Relaxed point defects in InTaO4 (P2/c)

Each is one defect in a periodic cell, named by the atoms that it adds and removes. Nearby atoms may have rearranged, and its site needn't be the most stable one. Unless it was free, the lattice is the bulk crystal's, which may come from another functional.

In in place of one Ta atom (In17O64Ta15, charge -2), loosely relaxed in r2SCAN:
96
Lattice="9.6847 -5.7991 0.0074 -9.6847 -5.7991 -0.0074 0.2449 -5.7991 -10.3334" pbc="T T T"
O -0.861 -6.411 -10.085
O -1.059 -15.008 -9.962
O -5.635 -12.191 -10.003
O 4.014 -12.209 -9.997
O -0.824 -12.142 -10.011
O -5.837 -9.399 -9.843
O -1.027 -9.374 -9.817
O 3.807 -9.391 -9.815
In -2.2 -13.496 -9.075
In 2.61 -7.645 -9.054
In 0.215 -16.33 -9.043
In 2.63 -13.496 -9.011
Ta -4.615 -10.594 -9.05
Ta 0.215 -10.578 -9.043
Ta 5.045 -10.594 -9.037
In -2.182 -7.645 -9.033
O -3.376 -9.392 -8.272
O 1.458 -9.375 -8.27
O 6.268 -9.399 -8.246
O 1.493 -15.01 -8.126
O -3.585 -12.21 -8.09
O 6.065 -12.191 -8.083
O 1.252 -12.143 -8.076
O 1.29 -6.411 -8.002
O -5.665 -11.004 -7.418
O -0.866 -11.019 -7.44
O 3.968 -10.999 -7.411
O -0.932 -5.278 -7.296
O -1.095 -13.81 -7.239
O -1.072 -8.051 -7.237
O -5.876 -8.007 -7.218
O 3.777 -8.008 -7.249
Ta 0.179 -12.638 -6.49
In -7.13 -9.752 -6.469
In -2.253 -9.745 -6.468
In 2.557 -9.703 -6.461
Ta -4.68 -6.793 -6.455
Ta 0.133 -6.778 -6.479
Ta 5.01 -6.814 -6.465
In 7.435 -9.728 -6.45
O -3.439 -8.006 -5.687
O 1.382 -8.019 -5.663
O 6.245 -8.009 -5.662
O 1.394 -13.791 -5.629
O -3.661 -11.011 -5.494
O 1.174 -11.01 -5.521
O 6.017 -10.993 -5.478
O 1.202 -5.24 -5.43
O -0.933 -12.19 -4.897
O -5.764 -6.393 -4.836
O -0.902 -6.416 -4.786
O 3.927 -6.408 -4.843
O -5.983 -9.407 -4.668
O -1.156 -9.408 -4.665
O 3.702 -9.382 -4.661
O -1.137 -3.598 -4.636
Ta -4.75 -10.609 -3.88
Ta 0.098 -10.613 -3.899
Ta 4.934 -10.579 -3.872
In -7.167 -7.68 -3.872
In -2.334 -7.68 -3.888
In 2.48 -7.657 -3.882
In 7.388 -7.658 -3.862
Ta 0.086 -4.814 -3.854
O -3.517 -9.408 -3.093
O 1.322 -9.398 -3.117
O 6.169 -9.383 -3.084
O 1.342 -3.61 -3.089
O 1.087 -12.215 -2.967
O -3.737 -6.394 -2.924
O 1.117 -6.391 -2.855
O 5.942 -6.409 -2.903
O -1.018 -11.04 -2.324
O -5.833 -5.194 -2.274
O 3.845 -5.213 -2.259
O -0.99 -5.212 -2.233
O -6.061 -8.006 -2.072
O -1.209 -7.993 -2.124
O 3.624 -8.009 -2.082
O -1.198 -2.22 -2.089
In -2.368 -9.752 -1.291
In 2.433 -9.729 -1.295
Ta -4.819 -6.795 -1.304
Ta 0.005 -6.84 -1.262
Ta 4.86 -6.814 -1.28
In -2.371 -3.906 -1.292
In 2.439 -3.945 -1.284
Ta 0.051 -0.979 -1.273
O 1.116 -11.078 -0.456
O -3.623 -8.008 -0.542
O 1.28 -8.01 -0.513
O 6.091 -8.009 -0.495
O 1.257 -2.252 -0.516
O -3.783 -5.202 -0.342
O 1.05 -5.219 -0.314
O 5.85 -5.205 -0.334

In in place of one Ta atom (In17O64Ta15, charge -1, atomic moments summing to 0.8 μB), loosely relaxed in r2SCAN:
96
Lattice="9.6847 -5.7991 0.0074 -9.6847 -5.7991 -0.0074 0.2449 -5.7991 -10.3334" pbc="T T T"
O -0.875 -6.415 -10.099
O -1.059 -15.029 -9.95
O -5.635 -12.19 -10.002
O -0.819 -12.152 -10.012
O 4.028 -12.189 -10.005
O -5.886 -9.4 -9.807
O -1.028 -9.377 -9.821
O 3.817 -9.388 -9.817
In -2.217 -13.454 -9.069
In 2.62 -7.652 -9.053
In 0.213 -16.41 -9.045
In 2.647 -13.451 -9.018
Ta -4.623 -10.592 -9.046
Ta 0.215 -10.571 -9.044
Ta 5.054 -10.591 -9.041
In -2.191 -7.653 -9.034
O -3.387 -9.389 -8.27
O 1.458 -9.377 -8.266
O 6.313 -9.399 -8.277
O 1.483 -15.026 -8.135
O -3.598 -12.191 -8.081
O 1.248 -12.152 -8.074
O 6.065 -12.19 -8.085
O 1.305 -6.412 -7.988
O -5.68 -11.007 -7.416
O -0.871 -11.018 -7.442
O 3.977 -10.994 -7.418
O -1.069 -13.821 -7.267
O 3.783 -8.015 -7.25
O -0.929 -5.284 -7.303
O -5.891 -8.006 -7.221
O -1.071 -8.049 -7.24
Ta 0.171 -12.619 -6.481
In -2.26 -9.741 -6.466
In 2.566 -9.709 -6.459
In 7.438 -9.732 -6.452
Ta -4.678 -6.795 -6.456
Ta 0.136 -6.795 -6.462
Ta 5.003 -6.815 -6.456
In -7.105 -9.76 -6.44
O 1.395 -13.803 -5.66
O -3.44 -8.004 -5.686
O 1.385 -8.025 -5.659
O 6.254 -8.009 -5.677
O -3.665 -11.011 -5.494
O 1.174 -11.009 -5.518
O 6.016 -10.994 -5.483
O 1.198 -5.234 -5.436
O -0.936 -12.188 -4.892
O -5.767 -6.39 -4.841
O -0.901 -6.415 -4.785
O 3.922 -6.404 -4.839
O -5.979 -9.395 -4.657
O -1.156 -9.4 -4.662
O 3.703 -9.38 -4.658
O -1.133 -3.594 -4.644
Ta -4.75 -10.607 -3.88
Ta 0.096 -10.603 -3.896
Ta 4.935 -10.581 -3.873
In -7.166 -7.675 -3.879
In -2.334 -7.674 -3.882
In 2.488 -7.663 -3.877
In 7.382 -7.663 -3.868
Ta 0.089 -4.804 -3.857
O -3.52 -9.396 -3.104
O 1.319 -9.394 -3.109
O 6.168 -9.38 -3.089
O 1.342 -3.601 -3.092
O 1.086 -12.215 -2.969
O -3.734 -6.39 -2.919
O 1.122 -6.389 -2.86
O 5.948 -6.405 -2.906
O -1.013 -11.033 -2.317
O -5.831 -5.195 -2.27
O 3.85 -5.212 -2.258
O -0.989 -5.211 -2.236
O -6.061 -8.004 -2.073
O -1.209 -8.004 -2.094
O 3.615 -8.009 -2.066
O -1.201 -2.226 -2.093
In -2.393 -9.76 -1.319
In 2.431 -9.732 -1.292
Ta -4.822 -6.796 -1.304
Ta 0.014 -6.821 -1.271
Ta 4.867 -6.815 -1.289
In -2.381 -3.91 -1.295
In 2.445 -3.942 -1.286
Ta 0.05 -0.997 -1.291
O -3.608 -8.006 -0.539
O 1.254 -8.022 -0.485
O 6.084 -8.016 -0.495
O 1.256 -2.251 -0.513
O 1.114 -11.084 -0.45
O -3.793 -5.195 -0.335
O 1.055 -5.219 -0.311
O 5.865 -5.208 -0.337
